Relaxed structures from a DFT study of the reaction SiH3CH3(g) → SiH2CH3* + H* (dissociative adsorption) at two neighbouring atoms of a step's edge (bare Si and bare Si) on otherwise H-covered Si(001)-2×1 with unrebonded SB steps

They can include metastable forms and reference structures, such as a clean host or a free molecule. Learned potentials proposed many of the starting structures, and made any amorphous part.

A slab (CH104Si205), relaxed in r2SCAN+rVV10 with the first 128 atoms held:
310
Lattice="15.3748 0 0 0 30.7495 0 0 0 27.5" pbc="T T F"
H 1.922 0.789 6
H 5.766 0.789 6
H 9.609 0.789 6
H 13.453 0.789 6
H 1.922 3.055 6
H 5.766 3.055 6
H 9.609 3.055 6
H 13.453 3.055 6
H 1.922 4.633 6
H 5.766 4.633 6
H 9.609 4.633 6
H 13.453 4.633 6
H 1.922 6.899 6
H 5.766 6.899 6
H 9.609 6.899 6
H 13.453 6.899 6
H 1.922 8.476 6
H 5.766 8.476 6
H 9.609 8.476 6
H 13.453 8.476 6
H 1.922 10.742 6
H 5.766 10.742 6
H 9.609 10.742 6
H 13.453 10.742 6
H 1.922 12.32 6
H 5.766 12.32 6
H 9.609 12.32 6
H 13.453 12.32 6
H 1.922 14.586 6
H 5.766 14.586 6
H 9.609 14.586 6
H 13.453 14.586 6
H 1.922 16.164 6
H 5.766 16.164 6
H 9.609 16.164 6
H 13.453 16.164 6
H 1.922 18.43 6
H 5.766 18.43 6
H 9.609 18.43 6
H 13.453 18.43 6
H 1.922 20.007 6
H 5.766 20.007 6
H 9.609 20.007 6
H 13.453 20.007 6
H 1.922 22.273 6
H 5.766 22.273 6
H 9.609 22.273 6
H 13.453 22.273 6
H 1.922 23.851 6
H 5.766 23.851 6
H 9.609 23.851 6
H 13.453 23.851 6
H 1.922 26.117 6
H 5.766 26.117 6
H 9.609 26.117 6
H 13.453 26.117 6
H 1.922 27.695 6
H 5.766 27.695 6
H 9.609 27.695 6
H 13.453 27.695 6
H 1.922 29.961 6
H 5.766 29.961 6
H 9.609 29.961 6
H 13.453 29.961 6
Si 1.922 1.922 6.968
Si 5.766 1.922 6.968
Si 9.609 1.922 6.968
Si 13.453 1.922 6.968
Si 1.922 5.766 6.968
Si 5.766 5.766 6.968
Si 9.609 5.766 6.968
Si 13.453 5.766 6.968
Si 1.922 9.609 6.968
Si 5.766 9.609 6.968
Si 9.609 9.609 6.968
Si 13.453 9.609 6.968
Si 1.922 13.453 6.968
Si 5.766 13.453 6.968
Si 9.609 13.453 6.968
Si 13.453 13.453 6.968
Si 1.922 17.297 6.968
Si 5.766 17.297 6.968
Si 9.609 17.297 6.968
Si 13.453 17.297 6.968
Si 1.922 21.14 6.968
Si 5.766 21.14 6.968
Si 9.609 21.14 6.968
Si 13.453 21.14 6.968
Si 1.922 24.984 6.968
Si 5.766 24.984 6.968
Si 9.609 24.984 6.968
Si 13.453 24.984 6.968
Si 1.922 28.828 6.968
Si 5.766 28.828 6.968
Si 9.609 28.828 6.968
Si 13.453 28.828 6.968
Si 0 1.922 8.327
Si 3.844 1.922 8.327
Si 7.687 1.922 8.327
Si 11.531 1.922 8.327
Si 0 5.766 8.327
Si 3.844 5.766 8.327
Si 7.687 5.766 8.327
Si 11.531 5.766 8.327
Si 0 9.609 8.327
Si 3.844 9.609 8.327
Si 7.687 9.609 8.327
Si 11.531 9.609 8.327
Si 0 13.453 8.327
Si 3.844 13.453 8.327
Si 7.687 13.453 8.327
Si 11.531 13.453 8.327
Si 0 17.297 8.327
Si 3.844 17.297 8.327
Si 7.687 17.297 8.327
Si 11.531 17.297 8.327
Si 0 21.14 8.327
Si 3.844 21.14 8.327
Si 7.687 21.14 8.327
Si 11.531 21.14 8.327
Si 0 24.984 8.327
Si 3.844 24.984 8.327
Si 7.687 24.984 8.327
Si 11.531 24.984 8.327
Si 0 28.828 8.327
Si 3.844 28.828 8.327
Si 7.687 28.828 8.327
Si 11.531 28.828 8.327
Si 0 0.001 9.624
Si 3.844 0.002 9.624
Si 7.687 0.002 9.624
Si 11.531 0.001 9.624
Si 0.009 7.685 9.621
Si 3.85 7.686 9.625
Si 7.689 7.687 9.625
Si 11.529 7.686 9.625
Si 0.004 3.843 9.744
Si 3.845 3.844 9.745
Si 7.687 3.843 9.743
Si 11.531 3.843 9.744
Si 3.875 11.516 9.72
Si 7.666 11.51 9.718
Si 11.537 11.517 9.713
Si 15.369 11.514 9.712
Si 3.874 15.369 9.692
Si 7.65 15.375 9.684
Si 11.542 15.369 9.686
Si 15.358 15.367 9.691
Si 3.878 19.219 9.681
Si 7.648 19.22 9.679
Si 11.562 19.218 9.682
Si 15.342 19.219 9.681
Si 3.863 23.065 9.686
Si 7.666 23.065 9.686
Si 11.55 23.065 9.687
Si 15.354 23.065 9.687
Si 3.861 26.923 9.714
Si 7.67 26.923 9.714
Si 11.548 26.923 9.715
Si 15.358 26.923 9.715
Si 1.922 0.02 10.932
Si 5.766 0.007 10.933
Si 9.609 0.021 10.932
Si 13.453 0.004 10.932
Si 1.928 7.667 10.933
Si 5.77 7.687 10.938
Si 9.609 7.677 10.937
Si 13.459 7.667 10.921
Si 9.603 19.226 10.948
Si 1.927 15.325 10.995
Si 9.597 15.338 10.982
Si 1.923 19.217 10.953
Si 1.921 23.108 10.994
Si 9.607 23.111 10.995
Si 9.608 3.842 11.15
Si 13.456 3.836 11.146
Si 1.931 11.445 11.053
Si 9.606 11.465 11.06
Si 13.452 11.495 11.12
Si 5.767 15.357 11.124
Si 13.441 15.385 11.103
Si 5.763 19.215 11.125
Si 13.454 19.218 11.121
Si 13.452 23.049 11.1
Si 5.764 23.051 11.1
Si 5.765 26.919 11.14
Si 13.453 26.917 11.14
Si 1.922 26.993 11.052
Si 9.609 26.994 11.052
Si 1.924 3.843 11.153
Si 5.766 3.845 11.152
Si 5.773 11.545 11.163
Si 1.947 13.382 12.339
Si 9.43 13.405 12.341
Si 1.925 17.285 12.268
Si 9.586 17.295 12.256
Si 1.921 21.149 12.267
Si 9.605 21.153 12.267
Si 1.921 25.053 12.334
Si 9.608 25.056 12.335
Si 1.923 1.83 12.416
Si 5.766 1.826 12.411
Si 9.609 1.832 12.416
Si 13.454 1.822 12.411
Si 1.929 5.856 12.416
Si 5.77 5.863 12.411
Si 9.603 5.855 12.409
Si 13.462 5.852 12.404
Si 1.932 9.489 12.399
Si 5.775 9.514 12.408
Si 9.602 9.504 12.409
Si 13.467 9.488 12.392
Si 1.922 28.949 12.399
Si 5.766 28.934 12.407
Si 9.609 28.95 12.399
Si 13.453 28.933 12.408
Si 13.487 13.442 12.491
Si 5.77 17.289 12.514
Si 13.457 17.296 12.522
Si 5.765 21.14 12.519
Si 13.451 21.14 12.523
Si 5.764 24.955 12.495
Si 13.452 24.954 12.496
Si 5.873 13.478 12.567
Si 0 1.209 13.629
Si 3.845 1.21 13.628
Si 7.687 1.211 13.628
Si 11.531 1.21 13.628
Si 0.004 6.472 13.627
Si 3.85 6.479 13.629
Si 7.688 6.481 13.631
Si 11.535 6.455 13.611
Si 0.009 8.883 13.618
Si 3.854 8.891 13.625
Si 7.687 8.895 13.637
Si 11.542 8.86 13.588
Si 11.389 13.683 13.558
Si 0.001 29.547 13.624
Si 3.843 29.548 13.623
Si 7.688 29.549 13.624
Si 11.53 29.548 13.624
Si 11.411 17.33 13.73
Si 0.097 13.476 13.785
Si 3.817 13.475 13.758
Si 0.114 17.296 13.762
Si 3.739 17.295 13.758
Si 7.79 17.273 13.768
Si 0.11 21.137 13.761
Si 3.733 21.137 13.76
Si 7.795 21.134 13.762
Si 11.417 21.143 13.759
Si 0.07 24.955 13.768
Si 3.772 24.956 13.768
Si 7.757 24.956 13.769
Si 11.459 24.958 13.768
Si 7.776 13.188 13.991
H 11.072 12.248 14.483
H 3.756 12.269 14.645
H 0.086 26.171 14.641
H 3.755 26.172 14.641
H 7.772 26.173 14.641
H 11.445 26.176 14.639
H 0.101 12.256 14.654
Si 8.34 15.299 14.935
H 3.847 1.738 15.025
H 7.685 1.739 15.025
H 11.535 1.739 15.024
H 15.371 1.738 15.025
H 3.849 5.949 15.025
H 7.691 5.939 15.024
H 15.372 5.947 15.025
H 11.54 5.95 15.017
H 3.836 9.417 15.021
H 7.694 9.411 15.036
H 11.589 9.351 14.998
H 15.372 9.419 15.014
Si 0.732 15.392 15.001
Si 3.145 15.377 14.987
Si 10.75 15.446 14.971
Si 0.72 19.218 14.979
Si 3.128 19.215 14.976
Si 8.392 19.205 14.973
Si 10.798 19.228 14.978
Si 0.716 23.047 14.995
Si 3.127 23.047 14.995
Si 8.4 23.047 14.994
Si 10.811 23.052 14.995
H 0.009 29.018 15.019
H 3.835 29.019 15.019
H 7.696 29.019 15.019
H 11.522 29.019 15.019
H 10.047 10.753 16.049
Si 10.859 11.984 16.035
H 13.153 11.078 16.124
H 11.404 15.372 16.312
H 0.189 15.404 16.393
H 3.667 15.409 16.385
H 7.908 15.436 16.362
H 0.181 19.216 16.372
H 3.662 19.218 16.371
H 7.867 19.221 16.371
H 11.348 19.21 16.366
H 0.18 23.029 16.388
H 3.662 23.029 16.388
H 7.866 23.032 16.388
H 11.348 23.031 16.388
H 13.115 12.777 16.628
H 10.117 13.13 16.589
C 12.587 11.823 16.686
H 12.562 11.513 17.734

A slab (CH104Si205), relaxed in r2SCAN+rVV10 with the first 128 atoms held:
310
Lattice="15.3748 0 0 0 30.7495 0 0 0 27.5" pbc="T T F"
H 1.922 0.789 6
H 5.766 0.789 6
H 9.609 0.789 6
H 13.453 0.789 6
H 1.922 3.055 6
H 5.766 3.055 6
H 9.609 3.055 6
H 13.453 3.055 6
H 1.922 4.633 6
H 5.766 4.633 6
H 9.609 4.633 6
H 13.453 4.633 6
H 1.922 6.899 6
H 5.766 6.899 6
H 9.609 6.899 6
H 13.453 6.899 6
H 1.922 8.476 6
H 5.766 8.476 6
H 9.609 8.476 6
H 13.453 8.476 6
H 1.922 10.742 6
H 5.766 10.742 6
H 9.609 10.742 6
H 13.453 10.742 6
H 1.922 12.32 6
H 5.766 12.32 6
H 9.609 12.32 6
H 13.453 12.32 6
H 1.922 14.586 6
H 5.766 14.586 6
H 9.609 14.586 6
H 13.453 14.586 6
H 1.922 16.164 6
H 5.766 16.164 6
H 9.609 16.164 6
H 13.453 16.164 6
H 1.922 18.43 6
H 5.766 18.43 6
H 9.609 18.43 6
H 13.453 18.43 6
H 1.922 20.007 6
H 5.766 20.007 6
H 9.609 20.007 6
H 13.453 20.007 6
H 1.922 22.273 6
H 5.766 22.273 6
H 9.609 22.273 6
H 13.453 22.273 6
H 1.922 23.851 6
H 5.766 23.851 6
H 9.609 23.851 6
H 13.453 23.851 6
H 1.922 26.117 6
H 5.766 26.117 6
H 9.609 26.117 6
H 13.453 26.117 6
H 1.922 27.695 6
H 5.766 27.695 6
H 9.609 27.695 6
H 13.453 27.695 6
H 1.922 29.961 6
H 5.766 29.961 6
H 9.609 29.961 6
H 13.453 29.961 6
Si 1.922 1.922 6.968
Si 5.766 1.922 6.968
Si 9.609 1.922 6.968
Si 13.453 1.922 6.968
Si 1.922 5.766 6.968
Si 5.766 5.766 6.968
Si 9.609 5.766 6.968
Si 13.453 5.766 6.968
Si 1.922 9.609 6.968
Si 5.766 9.609 6.968
Si 9.609 9.609 6.968
Si 13.453 9.609 6.968
Si 1.922 13.453 6.968
Si 5.766 13.453 6.968
Si 9.609 13.453 6.968
Si 13.453 13.453 6.968
Si 1.922 17.297 6.968
Si 5.766 17.297 6.968
Si 9.609 17.297 6.968
Si 13.453 17.297 6.968
Si 1.922 21.14 6.968
Si 5.766 21.14 6.968
Si 9.609 21.14 6.968
Si 13.453 21.14 6.968
Si 1.922 24.984 6.968
Si 5.766 24.984 6.968
Si 9.609 24.984 6.968
Si 13.453 24.984 6.968
Si 1.922 28.828 6.968
Si 5.766 28.828 6.968
Si 9.609 28.828 6.968
Si 13.453 28.828 6.968
Si 0 1.922 8.327
Si 3.844 1.922 8.327
Si 7.687 1.922 8.327
Si 11.531 1.922 8.327
Si 0 5.766 8.327
Si 3.844 5.766 8.327
Si 7.687 5.766 8.327
Si 11.531 5.766 8.327
Si 0 9.609 8.327
Si 3.844 9.609 8.327
Si 7.687 9.609 8.327
Si 11.531 9.609 8.327
Si 0 13.453 8.327
Si 3.844 13.453 8.327
Si 7.687 13.453 8.327
Si 11.531 13.453 8.327
Si 0 17.297 8.327
Si 3.844 17.297 8.327
Si 7.687 17.297 8.327
Si 11.531 17.297 8.327
Si 0 21.14 8.327
Si 3.844 21.14 8.327
Si 7.687 21.14 8.327
Si 11.531 21.14 8.327
Si 0 24.984 8.327
Si 3.844 24.984 8.327
Si 7.687 24.984 8.327
Si 11.531 24.984 8.327
Si 0 28.828 8.327
Si 3.844 28.828 8.327
Si 7.687 28.828 8.327
Si 11.531 28.828 8.327
Si 0 0.002 9.624
Si 3.844 0.002 9.624
Si 7.687 0.001 9.624
Si 11.531 0.002 9.624
Si -0.001 7.687 9.626
Si 3.844 7.686 9.625
Si 7.68 7.685 9.621
Si 11.526 7.686 9.625
Si 0.001 3.843 9.745
Si 3.842 3.843 9.745
Si 7.685 3.843 9.743
Si 11.529 3.843 9.744
Si 3.874 11.515 9.719
Si 7.663 11.511 9.717
Si 11.538 11.517 9.713
Si 15.366 11.513 9.714
Si 3.883 15.37 9.69
Si 7.666 15.369 9.694
Si 11.544 15.37 9.685
Si 15.373 15.373 9.68
Si 3.878 19.219 9.681
Si 7.649 19.219 9.679
Si 11.563 19.218 9.683
Si 15.342 19.218 9.683
Si 3.864 23.065 9.686
Si 7.666 23.065 9.686
Si 11.55 23.065 9.687
Si 15.354 23.065 9.687
Si 3.861 26.923 9.714
Si 7.67 26.923 9.714
Si 11.548 26.923 9.715
Si 15.357 26.923 9.715
Si 1.922 0.021 10.932
Si 5.765 0.006 10.932
Si 9.609 0.019 10.932
Si 13.453 0.006 10.932
Si 1.921 7.667 10.932
Si 5.763 7.687 10.939
Si 9.6 7.664 10.927
Si 13.449 7.681 10.934
Si 9.604 19.218 10.949
Si 1.936 15.329 10.992
Si 9.614 15.309 11.01
Si 1.923 19.218 10.953
Si 1.922 23.109 10.994
Si 9.608 23.107 10.995
Si 9.606 3.839 11.149
Si 13.453 3.841 11.148
Si 1.93 11.445 11.051
Si 9.604 11.456 11.055
Si 13.45 11.503 11.126
Si 5.774 15.355 11.123
Si 13.462 15.41 11.073
Si 5.764 19.215 11.124
Si 13.453 19.221 11.124
Si 5.765 23.05 11.1
Si 13.452 23.051 11.1
Si 5.765 26.918 11.14
Si 13.452 26.918 11.14
Si 1.922 26.993 11.052
Si 9.609 26.992 11.052
Si 1.921 3.843 11.153
Si 5.764 3.844 11.151
Si 5.77 11.545 11.163
Si 1.955 13.385 12.333
Si 1.928 17.286 12.267
Si 9.589 17.285 12.258
Si 1.922 21.15 12.268
Si 9.605 21.147 12.267
Si 1.921 25.054 12.334
Si 9.608 25.053 12.335
Si 1.922 1.831 12.416
Si 5.765 1.825 12.411
Si 9.608 1.829 12.415
Si 13.453 1.825 12.411
Si 9.596 5.85 12.407
Si 1.922 5.856 12.416
Si 5.763 5.862 12.411
Si 13.453 5.858 12.409
Si 1.924 9.489 12.399
Si 5.766 9.514 12.409
Si 9.584 9.49 12.386
Si 13.447 9.501 12.42
Si 9.444 13.361 12.386
Si 13.511 13.487 12.446
Si 1.922 28.949 12.399
Si 5.765 28.934 12.407
Si 9.609 28.948 12.399
Si 13.453 28.934 12.407
Si 5.771 17.288 12.511
Si 13.457 17.298 12.524
Si 5.765 21.14 12.519
Si 13.452 21.143 12.524
Si 5.765 24.955 12.495
Si 13.452 24.955 12.497
Si 5.878 13.478 12.565
Si -0.001 1.21 13.628
Si 3.844 1.21 13.628
Si 7.685 1.209 13.628
Si 11.531 1.21 13.628
Si 3.843 6.479 13.629
Si 7.682 6.477 13.63
Si 11.521 6.457 13.615
Si 15.373 6.474 13.628
Si 0.003 8.886 13.624
Si 3.845 8.891 13.625
Si 7.68 8.891 13.631
Si 11.502 8.862 13.595
Si 11.443 13.698 13.552
Si 0 29.548 13.623
Si 3.843 29.548 13.623
Si 7.687 29.547 13.623
Si 11.53 29.548 13.623
Si 11.408 17.322 13.738
Si 0.101 13.491 13.767
Si 3.822 13.476 13.756
Si 0.117 17.298 13.761
Si 3.742 17.297 13.757
Si 7.79 17.266 13.766
Si 0.111 21.139 13.761
Si 3.734 21.138 13.76
Si 7.795 21.131 13.762
Si 11.416 21.14 13.76
Si 0.07 24.956 13.769
Si 3.772 24.957 13.768
Si 7.757 24.955 13.769
Si 11.458 24.956 13.769
Si 7.759 13.164 14.015
H 11.489 12.262 14.489
H 0.082 12.264 14.627
H 3.758 12.269 14.643
H 0.087 26.173 14.641
H 3.756 26.174 14.64
H 7.773 26.171 14.641
H 11.442 26.173 14.641
Si 8.328 15.286 14.93
H 3.847 1.738 15.025
H 7.684 1.738 15.025
H 11.534 1.739 15.024
H 15.371 1.738 15.025
H 3.843 5.949 15.025
H 7.686 5.936 15.022
H 15.367 5.949 15.027
H 11.524 5.951 15.02
H 0.012 9.414 15.022
H 3.829 9.416 15.022
H 7.707 9.413 15.028
H 11.458 9.358 15.005
Si 0.737 15.395 14.999
Si 3.149 15.378 14.985
Si 10.732 15.432 14.974
Si 0.722 19.219 14.979
Si 3.129 19.215 14.976
Si 8.391 19.199 14.973
Si 10.798 19.225 14.981
Si 0.717 23.049 14.996
Si 3.128 23.048 14.995
Si 8.4 23.044 14.994
Si 10.811 23.049 14.996
H 0.007 29.019 15.019
H 3.835 29.019 15.019
H 7.694 29.018 15.019
H 11.523 29.019 15.019
H 13.059 10.97 15.683
Si 12.18 12.135 15.914
H 12.989 13.347 16.147
H 11.362 15.354 16.327
H 0.19 15.398 16.389
H 3.672 15.409 16.383
H 7.905 15.439 16.36
H 0.183 19.216 16.372
H 3.663 19.219 16.371
H 7.865 19.214 16.37
H 11.347 19.209 16.37
H 0.181 23.031 16.389
H 3.663 23.031 16.388
H 7.866 23.03 16.388
H 11.348 23.029 16.388
H 10.151 11.043 16.755
C 10.762 11.889 17.071
H 10.13 12.778 17.099
H 11.135 11.696 18.08

A slab (CH104Si205), relaxed in r2SCAN+rVV10 with the first 128 atoms held:
310
Lattice="15.3748 0 0 0 30.7495 0 0 0 27.5" pbc="T T F"
H 1.922 0.789 6
H 5.766 0.789 6
H 9.609 0.789 6
H 13.453 0.789 6
H 1.922 3.055 6
H 5.766 3.055 6
H 9.609 3.055 6
H 13.453 3.055 6
H 1.922 4.633 6
H 5.766 4.633 6
H 9.609 4.633 6
H 13.453 4.633 6
H 1.922 6.899 6
H 5.766 6.899 6
H 9.609 6.899 6
H 13.453 6.899 6
H 1.922 8.476 6
H 5.766 8.476 6
H 9.609 8.476 6
H 13.453 8.476 6
H 1.922 10.742 6
H 5.766 10.742 6
H 9.609 10.742 6
H 13.453 10.742 6
H 1.922 12.32 6
H 5.766 12.32 6
H 9.609 12.32 6
H 13.453 12.32 6
H 1.922 14.586 6
H 5.766 14.586 6
H 9.609 14.586 6
H 13.453 14.586 6
H 1.922 16.164 6
H 5.766 16.164 6
H 9.609 16.164 6
H 13.453 16.164 6
H 1.922 18.43 6
H 5.766 18.43 6
H 9.609 18.43 6
H 13.453 18.43 6
H 1.922 20.007 6
H 5.766 20.007 6
H 9.609 20.007 6
H 13.453 20.007 6
H 1.922 22.273 6
H 5.766 22.273 6
H 9.609 22.273 6
H 13.453 22.273 6
H 1.922 23.851 6
H 5.766 23.851 6
H 9.609 23.851 6
H 13.453 23.851 6
H 1.922 26.117 6
H 5.766 26.117 6
H 9.609 26.117 6
H 13.453 26.117 6
H 1.922 27.695 6
H 5.766 27.695 6
H 9.609 27.695 6
H 13.453 27.695 6
H 1.922 29.961 6
H 5.766 29.961 6
H 9.609 29.961 6
H 13.453 29.961 6
Si 1.922 1.922 6.968
Si 5.766 1.922 6.968
Si 9.609 1.922 6.968
Si 13.453 1.922 6.968
Si 1.922 5.766 6.968
Si 5.766 5.766 6.968
Si 9.609 5.766 6.968
Si 13.453 5.766 6.968
Si 1.922 9.609 6.968
Si 5.766 9.609 6.968
Si 9.609 9.609 6.968
Si 13.453 9.609 6.968
Si 1.922 13.453 6.968
Si 5.766 13.453 6.968
Si 9.609 13.453 6.968
Si 13.453 13.453 6.968
Si 1.922 17.297 6.968
Si 5.766 17.297 6.968
Si 9.609 17.297 6.968
Si 13.453 17.297 6.968
Si 1.922 21.14 6.968
Si 5.766 21.14 6.968
Si 9.609 21.14 6.968
Si 13.453 21.14 6.968
Si 1.922 24.984 6.968
Si 5.766 24.984 6.968
Si 9.609 24.984 6.968
Si 13.453 24.984 6.968
Si 1.922 28.828 6.968
Si 5.766 28.828 6.968
Si 9.609 28.828 6.968
Si 13.453 28.828 6.968
Si 0 1.922 8.327
Si 3.844 1.922 8.327
Si 7.687 1.922 8.327
Si 11.531 1.922 8.327
Si 0 5.766 8.327
Si 3.844 5.766 8.327
Si 7.687 5.766 8.327
Si 11.531 5.766 8.327
Si 0 9.609 8.327
Si 3.844 9.609 8.327
Si 7.687 9.609 8.327
Si 11.531 9.609 8.327
Si 0 13.453 8.327
Si 3.844 13.453 8.327
Si 7.687 13.453 8.327
Si 11.531 13.453 8.327
Si 0 17.297 8.327
Si 3.844 17.297 8.327
Si 7.687 17.297 8.327
Si 11.531 17.297 8.327
Si 0 21.14 8.327
Si 3.844 21.14 8.327
Si 7.687 21.14 8.327
Si 11.531 21.14 8.327
Si 0 24.984 8.327
Si 3.844 24.984 8.327
Si 7.687 24.984 8.327
Si 11.531 24.984 8.327
Si 0 28.828 8.327
Si 3.844 28.828 8.327
Si 7.687 28.828 8.327
Si 11.531 28.828 8.327
Si 0 0.002 9.624
Si 3.844 0.002 9.624
Si 7.687 0.002 9.624
Si 11.531 0.001 9.624
Si 0.002 7.686 9.624
Si 3.845 7.686 9.625
Si 7.679 7.685 9.621
Si 11.526 7.685 9.624
Si 0.002 3.842 9.743
Si 3.843 3.843 9.744
Si 7.684 3.842 9.742
Si 11.529 3.842 9.744
Si 3.875 11.515 9.72
Si 7.666 11.512 9.719
Si 11.538 11.518 9.716
Si 15.364 11.514 9.717
Si 3.883 15.371 9.688
Si 7.668 15.368 9.696
Si 11.545 15.368 9.69
Si 15.367 15.37 9.686
Si 3.878 19.22 9.679
Si 7.648 19.221 9.676
Si 11.563 19.219 9.682
Si 15.342 19.219 9.682
Si 3.863 23.066 9.686
Si 7.666 23.066 9.686
Si 11.55 23.065 9.687
Si 15.354 23.066 9.687
Si 3.86 26.924 9.714
Si 7.67 26.924 9.714
Si 11.548 26.923 9.714
Si 15.357 26.923 9.714
Si 1.922 0.021 10.932
Si 5.765 0.007 10.932
Si 9.609 0.019 10.932
Si 13.453 0.004 10.932
Si 1.922 7.667 10.932
Si 5.764 7.687 10.938
Si 9.599 7.662 10.925
Si 13.452 7.672 10.927
Si 9.602 19.224 10.944
Si 1.936 15.332 10.989
Si 9.616 15.31 11.017
Si 1.923 19.221 10.951
Si 1.921 23.111 10.994
Si 9.607 23.111 10.994
Si 9.604 3.836 11.146
Si 13.454 3.836 11.145
Si 1.93 11.445 11.052
Si 9.606 11.458 11.062
Si 13.448 11.499 11.133
Si 5.774 15.358 11.121
Si 13.455 15.399 11.091
Si 5.763 19.22 11.12
Si 13.453 19.222 11.122
Si 5.764 23.053 11.099
Si 13.452 23.052 11.1
Si 5.765 26.92 11.139
Si 13.453 26.918 11.14
Si 1.922 26.994 11.052
Si 9.608 26.994 11.051
Si 1.922 3.843 11.153
Si 5.764 3.844 11.151
Si 5.772 11.545 11.163
Si 1.962 13.389 12.329
Si 1.929 17.29 12.264
Si 9.586 17.294 12.253
Si 1.921 21.152 12.267
Si 9.604 21.151 12.266
Si 1.921 25.055 12.334
Si 9.607 25.056 12.333
Si 1.922 1.831 12.416
Si 5.765 1.826 12.411
Si 9.608 1.829 12.415
Si 13.453 1.822 12.411
Si 9.593 5.846 12.403
Si 1.924 5.855 12.415
Si 5.764 5.862 12.41
Si 13.455 5.85 12.403
Si 1.925 9.489 12.399
Si 5.768 9.514 12.409
Si 9.585 9.487 12.386
Si 13.448 9.488 12.411
Si 9.45 13.36 12.402
Si 1.922 28.949 12.399
Si 5.765 28.935 12.407
Si 9.608 28.948 12.4
Si 13.453 28.933 12.408
Si 13.502 13.47 12.48
Si 5.772 17.294 12.505
Si 13.456 17.3 12.524
Si 5.765 21.144 12.517
Si 13.451 21.144 12.524
Si 5.764 24.957 12.494
Si 13.452 24.956 12.496
Si 5.882 13.481 12.562
Si -0.001 1.209 13.628
Si 3.844 1.21 13.628
Si 7.685 1.21 13.628
Si 11.531 1.21 13.627
Si 11.522 6.444 13.605
Si 3.845 6.479 13.628
Si 7.682 6.475 13.629
Si 15.373 6.469 13.625
Si 11.505 8.844 13.582
Si 0.003 8.879 13.62
Si 3.847 8.891 13.624
Si 7.681 8.89 13.633
Si 11.431 13.712 13.592
Si 0 29.547 13.624
Si 3.843 29.548 13.624
Si 7.687 29.548 13.624
Si 11.53 29.548 13.623
Si 11.404 17.345 13.729
Si 0.117 13.497 13.771
Si 3.828 13.478 13.752
Si 0.118 17.306 13.758
Si 3.745 17.304 13.751
Si 7.787 17.275 13.76
Si 0.111 21.143 13.761
Si 3.734 21.142 13.759
Si 7.794 21.137 13.761
Si 11.415 21.151 13.759
Si 0.07 24.959 13.768
Si 3.772 24.959 13.768
Si 7.756 24.959 13.768
Si 11.458 24.964 13.767
Si 7.754 13.171 14.019
H 0.126 12.28 14.645
H 3.76 12.274 14.642
H 0.086 26.176 14.639
H 3.755 26.177 14.639
H 7.773 26.177 14.638
H 11.442 26.184 14.634
H 11.366 12.386 14.716
Si 8.317 15.298 14.927
H 3.847 1.738 15.025
H 7.684 1.738 15.025
H 11.534 1.739 15.024
H 15.37 1.738 15.025
H 3.844 5.948 15.025
H 7.686 5.932 15.02
H 11.527 5.941 15.011
H 15.367 5.944 15.024
H 11.472 9.325 14.995
H 0.007 9.408 15.018
H 3.829 9.416 15.021
H 7.705 9.41 15.03
Si 0.755 15.408 14.993
Si 3.164 15.384 14.979
Si 10.718 15.472 14.971
Si 0.724 19.225 14.979
Si 3.131 19.219 14.975
Si 8.388 19.206 14.97
Si 10.795 19.24 14.979
Si 8.399 23.05 14.993
Si 0.717 23.052 14.996
Si 3.128 23.051 14.995
Si 10.81 23.059 14.995
H 0.008 29.018 15.019
H 3.835 29.019 15.019
H 7.694 29.018 15.019
H 11.523 29.019 15.019
H 13.282 11.039 15.137
Si 12.303 11.856 15.877
H 13.587 13.947 16.243
H 11.332 15.445 16.329
H 0.217 15.416 16.387
H 3.683 15.416 16.379
H 7.89 15.46 16.353
H 0.185 19.218 16.371
H 3.666 19.22 16.369
H 7.861 19.22 16.367
H 11.346 19.217 16.367
H 0.181 23.033 16.389
H 3.663 23.033 16.388
H 7.864 23.034 16.387
H 11.347 23.035 16.388
H 11.32 11.063 16.645
C 13.082 13.207 16.865
H 13.838 12.743 17.505
H 12.358 13.717 17.498
